Relaxed surfaces of NdBN3H3 (P63/m)

Miller indices refer to the conventional cell with roughly a = 5.4 Å, c = 7.0 Å. A slab's termination, or an adsorbate's site, needn't be the most stable one. Unless it was free, the lattice is the bulk crystal's, which may come from another functional.

A (10-11) slab (12 B, 36 H, 36 N and 12 Nd atoms), relaxed in r2SCAN+rVV10:
96
Lattice="5.3088 0 0 0 16.7055 0 0 0 27.0353" pbc="T T F"
H 2.999 3.435 7.797
H 2.029 14.046 7.846
N 1.121 14.346 8.187
H 0.823 4.632 8.602
H 0.186 10.597 8.565
Nd 5.177 16.237 8.623
N 3.416 3.603 8.704
H 1.99 1.826 8.848
H 3.934 13.939 9.174
N 1.445 1.107 9.338
N 4.98 10.319 9.396
B 0.692 13.726 9.417
B 2.616 4.381 9.629
N 1.179 4.643 9.558
H 1.903 7.832 9.925
N 1.593 8.797 9.858
N 4.639 14.171 9.884
Nd 2.78 10.763 10.027
B 0.195 9.138 10.055
B 2.321 0.395 10.273
N 3.77 0.608 10.279
Nd 4.902 2.838 10.343
N 1.536 12.926 10.265
N 3.392 4.784 10.812
H 3.689 8.425 10.863
H 0.902 12.467 10.928
H 4.149 0.03 11.034
N 4.692 8.412 11.05
N 1.838 16.153 11.244
Nd 0.144 6.062 11.318
H 0.848 15.925 11.264
H 2.851 5.155 11.591
Nd 3.116 13.999 11.883
H 2.389 7.745 12.01
N 3.301 11.555 12.231
H 4.307 11.422 12.347
H 1.567 3.597 12.379
H 3.435 3.412 12.529
N 0.581 3.812 12.527
N 1.852 7.256 12.723
H 5.218 16.415 12.663
H 0.803 11.667 12.853
N 4.62 15.681 13.041
N 3.746 2.657 13.149
B 5.199 2.763 13.26
B 2.622 10.902 13.359
Nd 2.654 0.381 13.518
N 4.133 6.504 13.547
Nd 0 8.733 13.518
N 1.176 10.962 13.489
B 2.687 6.565 13.676
B 0.11 14.704 13.775
N 1.563 14.81 13.886
N 0.689 1.785 13.994
H 4.506 5.8 14.182
N 3.456 10.211 14.312
H 0.091 1.052 14.372
N 4.728 13.654 14.508
H 1.874 14.054 14.506
H 1.001 6.045 14.689
H 3.741 13.87 14.656
N 2.007 5.912 14.804
H 2.92 9.721 15.025
Nd 2.193 3.468 15.153
H 2.458 12.312 15.444
Nd 5.165 11.405 15.717
N 3.47 1.314 15.792
H 4.461 1.542 15.771
H 1.16 0.731 16.001
N 0.617 9.054 15.985
H 4.407 5 16.107
H 1.619 9.042 16.173
N 1.917 12.682 16.223
Nd 0.407 14.629 16.692
N 1.539 0.153 16.757
B 2.988 0.366 16.763
N 3.773 4.54 16.771
Nd 2.529 6.703 17.008
B 5.113 8.329 16.98
H 3.406 9.635 17.11
N 0.67 3.296 17.152
N 3.716 8.67 17.177
B 2.693 13.086 17.406
N 4.13 12.824 17.477
B 4.617 3.74 17.618
N 0.329 7.147 17.64
N 3.864 16.359 17.697
H 1.375 3.527 17.862
H 3.319 15.641 18.187
N 1.892 13.863 18.331
Nd 0.132 1.229 18.412
H 4.485 12.835 18.433
H 5.122 6.87 18.47
N 4.188 3.121 18.848
H 3.28 3.421 19.19
H 2.31 14.032 19.238

A (11-22) slab (10 B, 30 H, 30 N and 10 Nd atoms), relaxed in r2SCAN+rVV10 with the first 30 atoms held:
80
Lattice="8.7644 0 0 0 9.1951 0 0 0 26.9427" pbc="T T F"
H 0.789 5.074 11.566
N 0.586 1.734 11.833
N 0.428 4.246 12.039
H 0.47 6.883 11.984
H 4.695 7.359 12.19
N 0.216 7.813 12.318
Nd 2.333 0 12.415
Nd 6.715 4.598 12.415
N 4.45 1.382 12.513
H 8.735 1.836 12.64
H 4.196 2.312 12.847
N 4.238 4.949 12.791
N 4.081 7.461 12.998
H 3.877 4.121 13.265
B 3.72 6.13 13.471
B 8.103 7.663 13.471
H 7.945 0.476 13.678
N 7.742 6.332 13.945
H 7.627 2.285 14.096
N 7.585 8.843 14.152
H 3.088 2.761 14.303
N 7.373 3.215 14.43
Nd 5.108 0 14.527
Nd 0.725 4.598 14.527
N 2.842 5.98 14.625
H 7.127 6.434 14.752
N 2.63 0.352 14.903
H 2.588 6.91 14.959
N 2.473 2.863 15.11
H 2.27 8.719 15.377
H 5.529 5.628 7.593
H 7.05 7.632 7.705
H 4.005 7.242 8.11
N 3.613 8.152 8.363
Nd 5.21 0.425 8.63
N 5.53 5.56 8.605
N 6.8 7.869 8.667
H 2.039 0.875 9.3
B 6.234 6.586 9.305
B 2.563 8.015 9.36
N 1.897 0.027 9.85
N 2.294 6.743 9.96
H 6.342 2.891 10.097
H 2.612 2.327 10.328
Nd 3.871 4.953 10.329
H 1.375 6.633 10.375
Nd 8.338 8.995 10.431
N 2.203 3.234 10.537
N 6.292 6.379 10.747
N 5.967 0.434 10.808
N 5.58 2.909 10.782
H 6.566 7.165 11.332
H 5.664 8.774 11.274
B 5.34 1.619 11.399
B 1.087 3.076 11.431
H 0.975 7.277 15.232
B 2.088 1.55 15.573
B 6.46 3.034 15.559
N 6.155 1.676 16.021
N 5.817 4.163 16.204
H 6.443 4.968 16.218
H 5.866 6.781 16.18
N 0.914 7.587 16.189
Nd 3.587 4.755 16.518
N 5.771 7.748 16.488
Nd 7.836 9.063 16.629
N 1.208 1.401 16.749
H 5.526 1.76 16.821
N 0.851 5.186 17.002
H 0.952 2.321 17.106
B 0.647 6.597 17.236
B 4.873 7.812 17.637
H 0.469 4.614 17.753
N 3.909 6.719 17.869
Nd 2.312 8.744 17.876
H 5.242 0.597 18.323
N 0.313 7.424 18.409
N 4.613 9.001 18.405
H 3.684 6.651 18.863
H 0.019 6.942 19.252

A (10-12) slab (8 B, 24 H, 24 N and 8 Nd atoms), relaxed in r2SCAN+rVV10 with the first 28 atoms held:
64
Lattice="5.3088 0 0 0 11.5404 0 0 0 27.2081" pbc="T T F"
N 4.104 4.166 11.661
B 2.654 4.046 11.752
H 4.264 9.575 11.935
N 3.249 9.656 11.874
Nd 2.654 0.551 12.215
H 4.524 3.425 12.223
Nd 0 6.321 12.215
H 0.785 9.217 12.207
H 1.045 3.067 12.495
N 2.059 2.986 12.556
B 2.654 8.596 12.678
N 1.205 8.476 12.769
H 5.049 1.984 13.316
N 3.509 7.655 13.391
N 4.454 1.324 13.817
H 2.914 6.995 13.892
N 1.45 0.503 14.439
B 0 0.383 14.53
H 1.61 5.912 14.714
N 0.595 5.993 14.652
Nd 2.654 2.658 14.993
H 3.44 5.554 14.985
Nd 0 8.428 14.993
H 1.869 11.303 15.001
H 3.699 10.944 15.273
N 4.714 10.863 15.334
N 3.859 4.813 15.547
B 0 4.932 15.456
H 0.069 9.571 8.447
H 1.758 1.651 8.499
H 2.016 6.664 8.762
N 0.902 1.973 8.939
N 1.641 7.577 8.994
N 4.843 8.912 9.012
B 0.203 7.631 9.178
H 3.636 1.607 9.65
H 3.79 6.621 9.608
Nd 2.646 9.561 9.553
Nd 5.275 3.964 9.659
N 4.794 6.441 9.677
B 0.317 0.988 9.842
N 4.252 1.153 10.332
N 1.125 11.418 10.373
H 2.223 5.68 10.507
H 0.436 10.738 10.71
N 1.763 4.913 10.999
N 0.891 4.066 16.209
H 2.219 9.781 16.498
H 0.431 3.298 16.701
N 1.529 9.101 16.836
N 3.712 7.825 16.876
B 2.337 7.991 17.366
N 3.169 2.538 17.531
Nd 2.688 5.015 17.55
H 4.173 2.358 17.6
H 4.327 7.372 17.559
Nd 0.009 10.958 17.655
B 2.451 1.348 18.03
N 3.121 0.067 18.196
N 1.014 1.402 18.215
N 1.753 7.006 18.269
H 0.638 2.315 18.446
H 0.896 7.328 18.709
H 2.585 10.949 18.761

A (0001) slab (8 B, 24 H, 24 N and 8 Nd atoms), relaxed in r2SCAN+rVV10 with the first 30 atoms held:
64
Lattice="5.3088 0 0 0 9.1951 0 0 0 29.4673" pbc="T T F"
H 2.395 0.476 12.99
N 4.714 1.734 12.99
H 3.699 1.836 12.99
H 1.869 2.285 12.99
B 0 3.065 12.99
N 1.45 3.215 12.99
N 4.454 4.246 12.99
H 5.049 5.074 12.99
N 2.059 6.332 12.99
H 1.045 6.434 12.99
H 4.524 6.883 12.99
B 2.654 7.663 12.99
N 4.104 7.813 12.99
N 1.8 8.843 12.99
Nd 0 0 14.734
Nd 2.654 4.598 14.734
N 3.509 0.352 16.477
N 1.205 1.382 16.477
B 2.654 1.533 16.477
H 0.785 2.312 16.477
H 4.264 2.761 16.477
N 3.249 2.863 16.477
H 0.259 4.121 16.477
N 0.855 4.949 16.477
N 3.859 5.98 16.477
B 0 6.13 16.477
H 3.44 6.91 16.477
H 1.61 7.359 16.477
N 0.595 7.461 16.477
H 2.914 8.719 16.477
Nd 0.597 9.136 8.052
H 3.412 6.735 8.719
N 3.712 0.252 8.829
H 3.36 8.508 9.063
N 0.728 7.424 9.43
B 2.96 1.367 9.506
N 3.76 6.232 9.528
N 1.493 1.25 9.667
H 4.566 2.591 9.674
B 5.197 6.198 9.704
H 1.695 7.226 9.718
H 1.147 2.154 9.991
N 3.617 2.492 10.028
N 0.58 5.085 10.257
H 0 4.257 10.356
Nd 2.791 4.672 11.126
Nd 5.143 0.045 11.346
Nd 2.82 4.552 18.121
Nd 5.172 9.121 18.342
H 2.654 0.341 19.112
N 2.075 8.708 19.211
N 4.346 2.106 19.439
H 1.507 2.443 19.476
H 0.959 6.567 19.75
H 3.397 2.007 19.793
N 1.162 3.348 19.801
B 2.767 7.594 19.764
N 4.203 7.56 19.939
B 5.003 3.231 19.961
N 1.926 6.368 20.037
H 4.603 5.284 20.404
N 4.251 4.346 20.639
H 4.551 7.057 20.748
Nd 2.058 4.657 21.415

A (10-12) slab (12 B, 36 H, 36 N and 12 Nd atoms), relaxed in r2SCAN+rVV10 with the first 36 atoms held:
96
Lattice="5.3088 0 0 0 11.5404 0 0 0 32.7645" pbc="T T F"
H 5.049 1.984 13.316
N 3.509 7.655 13.391
N 4.454 1.324 13.817
H 2.914 6.995 13.892
N 1.45 0.503 14.439
B 0 0.383 14.53
H 1.61 5.912 14.714
N 0.595 5.993 14.652
Nd 2.654 2.658 14.993
H 3.44 5.554 14.985
Nd 0 8.428 14.993
H 1.869 11.303 15.001
H 3.699 10.944 15.273
N 4.714 10.863 15.334
N 3.859 4.813 15.547
B 0 4.932 15.456
H 2.395 9.861 16.095
N 0.855 3.992 16.17
N 1.8 9.201 16.595
H 0.259 3.332 16.67
N 4.104 8.38 17.218
B 2.654 8.261 17.308
N 3.249 2.329 17.43
H 4.264 2.248 17.492
H 0.785 1.89 17.763
Nd 2.654 4.765 17.771
H 4.524 7.639 17.779
Nd 0 10.535 17.771
N 2.059 7.2 18.112
H 1.045 7.281 18.051
B 2.654 1.269 18.234
N 1.205 1.15 18.325
N 3.509 0.329 18.948
H 5.049 6.198 18.873
N 4.454 5.538 19.373
H 2.914 11.209 19.448
H 4.903 9.313 8.521
H 1.944 1.711 8.726
N 4.255 8.604 8.86
N 1.069 1.99 9.153
H 3.358 6.075 9.212
B 4.932 7.405 9.29
H 3.718 1.513 9.522
H 1.464 6.573 9.519
N 4.302 6.126 9.593
N 1.012 7.451 9.744
B 0.38 0.982 9.901
Nd 2.337 9.312 9.943
Nd 5.153 3.785 10.058
N 4.303 1.323 10.34
N 1.015 11.306 10.404
H 2.31 5.652 10.739
H 0.255 10.745 10.802
N 1.727 4.919 11.135
B 2.549 4.102 12.001
Nd 2.701 0.728 12.107
N 3.99 4.34 12.146
Nd 0.008 6.554 12.052
N 3.342 9.81 12.098
H 4.355 9.784 12.183
H 0.9 9.592 12.542
N 1.895 3.005 12.682
H 0.889 3.155 12.698
N 1.246 8.667 12.807
B 2.707 8.714 12.82
H 4.338 3.883 12.988
H 3.625 9.31 19.776
B 5.256 4.479 19.944
N 1.408 4.526 19.957
H 1.766 10.038 20.066
N 0.759 10.188 20.082
H 1.754 3.601 20.222
H 3.608 3.409 20.582
N 3.973 8.853 20.618
Nd 5.262 0.925 20.658
N 4.621 3.383 20.667
Nd 2.647 6.639 20.713
B 0.106 9.091 20.764
N 0.927 8.274 21.63
H 2.4 2.448 21.962
H 0.344 7.541 22.025
N 3.661 0.33 22.424
N 1.64 1.887 22.361
Nd 2.81 9.408 22.707
Nd 0.317 3.881 22.822
B 2.275 0.67 22.864
N 1.642 5.742 23.021
H 4.245 0.139 23.242
H 1.191 6.62 23.246
N 3.662 7.067 23.172
B 3.031 5.788 23.474
H 4.606 7.118 23.552
N 1.586 11.203 23.612
N 3.708 4.589 23.905
H 0.71 11.482 24.038
H 3.06 3.88 24.243

A (11-22) slab (16 B, 48 H, 48 N and 16 Nd atoms), relaxed in r2SCAN+rVV10 with the first 46 atoms held:
128
Lattice="8.7644 0 0 0 9.1951 0 0 0 33.2788" pbc="T T F"
H 7.945 0.476 13.678
N 7.742 6.332 13.945
H 7.627 2.285 14.096
N 7.585 8.843 14.152
H 3.088 2.761 14.303
N 7.373 3.215 14.43
Nd 5.108 0 14.527
Nd 0.725 4.598 14.527
N 2.842 5.98 14.625
H 7.127 6.434 14.752
N 2.63 0.352 14.903
H 2.588 6.91 14.959
N 2.473 2.863 15.11
H 2.27 8.719 15.377
B 2.113 1.533 15.583
B 6.495 3.065 15.583
H 6.338 5.074 15.79
N 6.134 1.734 16.057
H 6.019 6.883 16.208
N 5.977 4.246 16.264
H 1.48 7.359 16.415
N 5.765 7.813 16.542
Nd 7.882 0 16.639
Nd 3.5 4.598 16.639
N 1.234 1.382 16.737
H 5.52 1.836 16.864
N 1.023 4.949 17.015
H 0.98 2.312 17.071
N 0.865 7.461 17.222
H 0.662 4.121 17.489
B 0.505 6.13 17.695
B 4.887 7.663 17.695
H 4.73 0.476 17.902
N 4.526 6.332 18.169
H 4.411 2.285 18.32
N 4.369 8.843 18.376
H 8.636 2.761 18.527
N 4.157 3.215 18.654
Nd 1.892 0 18.751
Nd 6.274 4.598 18.751
N 8.391 5.98 18.849
H 3.912 6.434 18.976
N 8.179 0.352 19.127
H 8.137 6.91 19.183
N 8.022 2.863 19.334
H 7.818 8.719 19.601
H 5.595 5.432 7.607
H 6.944 7.592 7.7
H 3.957 7.078 8.095
N 3.574 7.947 8.471
N 5.573 5.399 8.621
N 6.744 7.761 8.688
Nd 5.129 0.269 8.856
B 6.211 6.474 9.299
H 1.941 0.509 9.359
B 2.506 7.712 9.432
N 2.182 6.388 9.858
N 1.871 8.914 10
H 6.419 2.779 10.071
H 2.384 2.077 10.219
Nd 3.89 4.767 10.31
H 1.349 6.308 10.437
Nd 8.3 8.575 10.596
N 5.654 2.828 10.748
N 2.262 2.872 10.846
N 6.284 6.315 10.756
N 5.946 0.322 11.027
H 6.117 7.139 11.325
B 0.929 2.872 11.43
B 5.427 1.617 11.509
N 0.183 1.597 11.564
H 0.924 4.873 11.675
H 5.611 8.785 11.653
H 8.064 1.781 12.041
H 4.328 7.454 11.999
N 0.399 4.086 12.062
Nd 2.3 0.453 12.433
Nd 6.712 4.563 12.4
H 1.043 6.931 12.463
N 0.522 7.797 12.6
N 4.618 1.592 12.7
N 4.212 5.062 12.729
H 4.314 2.541 12.897
N 3.914 7.59 12.923
H 3.765 4.244 13.142
B 3.658 6.23 13.425
B 8.213 7.656 13.584
B 7.695 1.529 19.808
B 3.229 3.069 19.774
H 3.08 5.094 20.054
N 2.836 1.743 20.209
N 2.721 4.239 20.478
H 3.061 6.902 20.592
Nd 0.29 4.634 20.841
H 7.045 7.458 20.798
N 2.633 7.805 20.798
Nd 4.61 0.075 20.952
N 6.863 1.384 20.988
H 2.198 1.813 21.002
H 6.694 2.293 21.413
N 6.569 5.04 21.383
H 4.927 2.633 21.473
H 5.916 4.258 21.509
N 6.362 7.566 21.548
B 1.666 7.625 21.883
B 5.938 6.253 21.963
N 4.809 2.962 22.42
N 1.336 6.278 22.352
H 1.625 0.376 22.485
H 0.991 2.159 22.477
N 0.999 8.766 22.476
N 0.897 3.122 22.792
Nd 7.552 0.179 22.897
Nd 2.968 4.417 22.968
N 4.969 6.069 23.047
H 0.698 6.384 23.143
N 4.807 0.611 23.372
H 4.631 6.968 23.389
B 4.608 2.03 23.532
B 0.03 3.207 23.965
Nd 6.284 4.23 23.996
H 4.489 0.077 24.178
N 7.828 2.136 24.238
H 0.428 5.205 24.586
N 4.309 2.913 24.668
N 8.55 4.427 24.693
H 7.541 2.147 25.218
H 4.083 2.472 25.553

A (11-20) slab (16 B, 48 H, 48 N and 16 Nd atoms), relaxed in r2SCAN+rVV10 with the first 52 atoms held:
128
Lattice="6.9736 0 0 0 18.3901 0 0 0 27.2215" pbc="T T F"
H 1.743 2.312 11.498
H 1.743 11.507 11.498
N 1.743 7.461 11.689
N 1.743 16.656 11.689
H 1.743 4.121 12.024
H 1.743 13.317 12.024
Nd 0 0 12.284
Nd 3.487 0 12.284
B 5.23 3.065 12.284
B 1.743 6.13 12.284
Nd 0 9.195 12.284
Nd 3.487 9.195 12.284
B 5.23 12.26 12.284
B 1.743 15.325 12.284
H 5.23 5.074 12.543
H 5.23 14.269 12.543
N 5.23 1.734 12.879
N 5.23 10.929 12.879
N 5.23 4.246 13.138
H 5.23 6.883 13.069
N 5.23 13.441 13.138
H 5.23 16.078 13.069
H 1.743 2.761 13.328
H 1.743 11.957 13.328
N 5.23 7.813 13.488
N 5.23 17.008 13.488
N 1.743 5.98 13.733
N 1.743 15.175 13.733
H 5.23 1.836 13.893
H 5.23 11.031 13.893
N 1.743 0.352 14.083
N 1.743 9.547 14.083
H 1.743 6.91 14.153
H 1.743 16.105 14.153
N 1.743 2.863 14.343
N 1.743 12.058 14.343
H 1.743 8.719 14.679
H 1.743 17.914 14.679
B 1.743 1.533 14.938
Nd 0 4.598 14.938
Nd 3.487 4.598 14.938
B 5.23 7.663 14.938
B 1.743 10.728 14.938
Nd 0 13.793 14.938
Nd 3.487 13.793 14.938
B 5.23 16.858 14.938
H 5.23 0.476 15.197
H 5.23 9.671 15.197
N 5.23 6.332 15.533
N 5.23 15.527 15.533
H 5.23 2.285 15.723
H 5.23 11.48 15.723
H 5.628 6.843 8.04
H 5.634 16.039 8.038
H 1.187 3.211 8.127
H 1.191 12.404 8.126
N 3.218 2.064 8.92
N 5.35 6.319 8.864
N 3.223 11.26 8.919
N 5.355 15.516 8.862
N 1.127 3.24 9.145
N 1.131 12.434 9.144
H 3.848 1.316 9.199
H 3.853 10.514 9.198
B 1.99 2.102 9.62
Nd 3.439 4.412 9.609
H 5.4 9.052 9.649
B 1.995 11.297 9.619
Nd 3.441 13.608 9.609
H 5.42 18.246 9.65
B 5.01 7.077 10.084
B 5.017 16.273 10.083
Nd 6.739 4.832 10.238
Nd 6.741 14.027 10.233
H 5.263 2.262 10.387
H 5.268 11.458 10.387
N 5.177 8.482 10.466
N 5.193 17.677 10.467
H 1.867 7.421 10.673
H 1.866 16.616 10.673
N 5.174 3.17 10.833
N 5.177 12.365 10.833
N 1.719 1.437 10.958
N 4.59 6.068 11.03
N 1.725 10.632 10.958
N 4.593 15.265 11.027
N 1.815 4.957 11.444
N 1.814 14.152 11.444
H 4.087 6.361 11.854
H 4.093 15.559 11.852
H 2.882 7.444 15.361
H 0.609 16.636 15.361
N 5.162 8.835 15.777
N 5.296 18.03 15.778
N 2.368 7.736 16.179
N 1.118 16.929 16.18
N 5.259 3.161 16.261
N 5.199 12.356 16.261
N 1.7 1.429 16.39
N 1.788 10.624 16.39
H 5.1 6.37 16.548
H 5.356 15.565 16.548
H 1.809 2.335 16.835
N 1.857 5.314 16.762
H 1.68 11.531 16.835
N 1.648 14.509 16.761
Nd 0.234 8.954 16.992
Nd 3.253 18.151 16.995
B 1.99 6.723 17.137
B 1.503 15.917 17.137
Nd 6.928 0.185 17.607
B 5.498 2.499 17.603
H 1.727 4.733 17.59
Nd 3.532 9.38 17.608
B 4.963 11.694 17.603
H 1.785 13.931 17.59
N 4.62 1.366 18.062
H 0.392 3.255 18.06
N 5.841 10.561 18.061
H 3.095 12.448 18.062
N 6.712 2.525 18.329
N 3.749 11.719 18.331
N 1.662 7.479 18.361
N 1.828 16.673 18.362
H 4.67 1.396 19.082
H 5.794 10.59 19.08
H 1.393 6.955 19.188
H 2.097 16.149 19.189

A (11-22) slab (10 B, 30 H, 30 N and 10 Nd atoms), relaxed in r2SCAN+rVV10 with the first 28 atoms held:
80
Lattice="8.7644 0 0 0 9.1951 0 0 0 26.0802" pbc="T T F"
H 8.735 1.836 11.153
N 4.238 4.949 11.304
H 4.196 2.312 11.359
N 4.081 7.461 11.511
H 3.877 4.121 11.778
B 3.72 6.13 11.984
B 8.103 7.663 11.984
H 7.945 0.476 12.19
N 7.742 6.332 12.457
H 7.627 2.285 12.609
N 7.585 8.843 12.664
H 3.088 2.761 12.815
N 7.373 3.215 12.942
Nd 5.108 0 13.04
Nd 0.725 4.598 13.04
N 2.842 5.98 13.138
H 7.127 6.434 13.265
N 2.63 0.352 13.416
H 2.588 6.91 13.471
N 2.473 2.863 13.623
H 2.27 8.719 13.89
B 2.113 1.533 14.096
B 6.495 3.065 14.096
H 6.338 5.074 14.303
N 6.134 1.734 14.57
H 6.019 6.883 14.721
N 5.977 4.246 14.776
H 1.48 7.359 14.927
H 1.525 5.46 7.545
H 2.147 0.178 7.636
N 2.199 6.117 7.915
B 1.975 7.407 8.006
H 5.842 6.649 8.246
N 1.761 8.704 8.295
H 2.407 2.063 8.557
H 6.225 2.812 8.55
N 2.186 2.972 8.957
Nd 3.974 4.664 9.015
N 6.084 6.03 9.028
N 5.815 0.359 9.188
Nd 8.059 9.084 9.188
N 5.665 2.87 9.405
H 5.368 8.679 9.463
B 5.309 1.535 9.862
B 1.094 2.94 9.884
H 1.022 4.95 10.058
N 0.49 1.632 10.302
N 0.577 4.156 10.526
H 0.56 6.866 10.543
Nd 6.828 4.725 10.722
H 4.763 7.341 10.749
Nd 2.405 0.099 10.924
N 0.28 7.79 10.875
N 4.466 1.381 11.053
N 5.749 7.814 15.028
N 1.171 1.405 15.205
Nd 7.81 9.096 15.156
H 5.452 1.854 15.331
Nd 3.387 4.47 15.358
H 0.89 2.329 15.537
N 0.874 5.04 15.554
N 0.96 7.563 15.778
H 0.429 4.245 16.022
B 0.357 6.256 16.197
B 4.906 7.66 16.218
H 4.847 0.516 16.618
N 4.55 6.325 16.675
Nd 2.156 0.111 16.892
N 4.4 8.836 16.892
N 4.132 3.165 17.052
Nd 6.241 4.531 17.065
N 8.029 6.223 17.123
H 3.99 6.383 17.53
H 7.808 7.132 17.523
N 8.454 0.491 17.785
H 4.373 2.546 17.835
B 8.24 1.788 18.074
N 8.016 3.078 18.165
H 8.068 9.017 18.444
H 8.69 3.735 18.535

A (11-20) slab (24 B, 72 H, 72 N and 24 Nd atoms), relaxed in r2SCAN+rVV10 with the first 72 atoms held:
192
Lattice="6.9736 0 0 0 18.3901 0 0 0 32.5303" pbc="T T F"
H 1.743 2.761 13.328
H 1.743 11.957 13.328
N 5.23 7.813 13.488
N 5.23 17.008 13.488
N 1.743 5.98 13.733
N 1.743 15.175 13.733
H 5.23 1.836 13.893
H 5.23 11.031 13.893
N 1.743 0.352 14.083
N 1.743 9.547 14.083
H 1.743 6.91 14.153
H 1.743 16.105 14.153
N 1.743 2.863 14.343
N 1.743 12.058 14.343
H 1.743 8.719 14.679
H 1.743 17.914 14.679
B 1.743 1.533 14.938
Nd 0 4.598 14.938
Nd 3.487 4.598 14.938
B 5.23 7.663 14.938
B 1.743 10.728 14.938
Nd 0 13.793 14.938
Nd 3.487 13.793 14.938
B 5.23 16.858 14.938
H 5.23 0.476 15.197
H 5.23 9.671 15.197
N 5.23 6.332 15.533
N 5.23 15.527 15.533
H 5.23 2.285 15.723
H 5.23 11.48 15.723
N 5.23 8.843 15.793
N 5.23 18.038 15.793
H 1.743 7.359 15.983
H 1.743 16.554 15.983
N 5.23 3.215 16.142
N 5.23 12.41 16.142
N 1.743 1.382 16.388
N 1.743 10.578 16.388
H 5.23 6.434 16.548
H 5.23 15.629 16.548
N 1.743 4.949 16.737
N 1.743 14.145 16.737
H 1.743 2.312 16.807
H 1.743 11.507 16.807
N 1.743 7.461 16.997
N 1.743 16.656 16.997
H 1.743 4.121 17.333
H 1.743 13.317 17.333
Nd 0 0 17.592
Nd 3.487 0 17.592
B 5.23 3.065 17.592
B 1.743 6.13 17.592
Nd 0 9.195 17.592
Nd 3.487 9.195 17.592
B 5.23 12.26 17.592
B 1.743 15.325 17.592
H 5.23 5.074 17.852
H 5.23 14.269 17.852
N 5.23 1.734 18.187
N 5.23 10.929 18.187
N 5.23 4.246 18.447
H 5.23 6.883 18.378
N 5.23 13.441 18.447
H 5.23 16.078 18.378
H 1.743 2.761 18.637
H 1.743 11.957 18.637
N 5.23 7.813 18.797
N 5.23 17.008 18.797
N 1.743 5.98 19.042
N 1.743 15.175 19.042
H 5.23 1.836 19.202
H 5.23 11.031 19.202
H 5.961 6.78 8.105
H 5.961 15.974 8.105
H 1.246 3.264 8.245
H 1.248 12.46 8.245
N 5.631 6.291 8.93
N 5.631 15.485 8.93
N 3.222 1.963 9.316
N 1.254 3.397 9.255
N 3.222 11.158 9.317
N 1.256 12.593 9.255
H 3.736 1.097 9.456
H 3.735 10.291 9.456
Nd 3.629 4.373 9.646
H 5.442 9.072 9.596
Nd 3.63 13.568 9.647
H 5.441 18.266 9.596
B 1.919 2.181 9.845
B 1.919 11.376 9.845
B 5.141 7.083 10.067
B 5.142 16.278 10.068
H 5.448 2.266 10.354
N 5.158 8.514 10.403
H 5.447 11.46 10.353
N 5.158 17.709 10.403
Nd 6.921 4.931 10.533
Nd 6.922 14.126 10.534
H 2.034 7.333 10.644
H 2.035 16.527 10.644
N 5.373 3.15 10.846
N 5.374 12.344 10.846
N 1.399 1.507 11.047
N 4.703 6.108 11.034
N 1.398 10.702 11.046
N 4.704 15.303 11.035
H 0.568 2.042 11.324
H 0.567 11.236 11.322
N 2.163 4.922 11.532
N 2.165 14.117 11.533
N 1.78 7.406 11.633
N 1.78 16.601 11.633
H 4.169 6.479 11.806
H 4.171 15.674 11.808
Nd 3.398 0.277 12.031
Nd 3.398 9.472 12.03
H 2.185 4.07 12.092
H 2.186 13.264 12.092
B 5.305 3.007 12.291
B 1.948 6.121 12.314
Nd 6.933 9.009 12.318
B 5.307 12.202 12.291
B 1.949 15.316 12.314
Nd 6.933 18.204 12.317
H 5.115 5.004 12.523
H 5.12 14.199 12.523
N 5.252 1.686 12.883
N 5.252 10.882 12.883
H 5.259 6.902 13.038
H 5.264 16.097 13.038
N 5.35 4.204 13.122
N 5.356 13.399 13.122
N 1.637 0.399 19.414
N 1.851 9.594 19.414
H 1.995 6.858 19.488
H 1.486 16.051 19.488
N 1.685 2.92 19.644
N 1.801 12.115 19.644
H 1.575 8.796 19.996
H 1.913 17.991 19.995
B 1.704 1.602 20.242
Nd 0.028 4.785 20.246
B 5.3 7.669 20.227
B 1.783 10.797 20.242
Nd 3.458 13.981 20.245
B 5.161 16.864 20.227
H 4.854 0.51 20.461
Nd 3.548 4.366 20.474
H 5.606 9.705 20.46
Nd 6.912 13.56 20.475
H 0.686 7.353 20.607
H 2.798 16.547 20.605
N 5.037 6.388 20.885
N 5.423 15.583 20.885
N 5.512 8.858 21.02
N 4.948 18.052 21.02
H 6.333 2.547 21.141
H 4.126 11.742 21.141
N 5.533 3.091 21.485
N 1.107 7.66 21.471
N 4.926 12.286 21.485
N 2.379 16.854 21.471
N 1.729 1.455 21.687
N 1.757 10.651 21.687
H 5.236 6.439 21.89
H 5.224 15.633 21.89
Nd 3.315 8.875 22.008
Nd 0.172 18.07 22.008
N 1.719 5.272 22.116
N 1.768 14.466 22.115
H 1.623 2.332 22.188
H 1.863 11.527 22.188
B 1.579 6.699 22.439
B 1.908 15.894 22.439
B 5.104 2.411 22.723
B 5.356 11.606 22.724
Nd 3.461 0.194 22.893
Nd 0.026 9.39 22.893
H 1.793 4.72 22.97
H 1.694 13.914 22.97
H 3.278 3.418 23.141
H 0.207 12.614 23.142
N 5.829 1.212 23.276
N 3.834 2.589 23.337
N 4.631 10.407 23.276
N 6.626 11.784 23.337
N 1.977 7.517 23.595
N 1.51 16.711 23.595
H 5.853 1.337 24.286
H 4.607 10.531 24.286
H 2.312 7.039 24.425
H 1.176 16.234 24.426
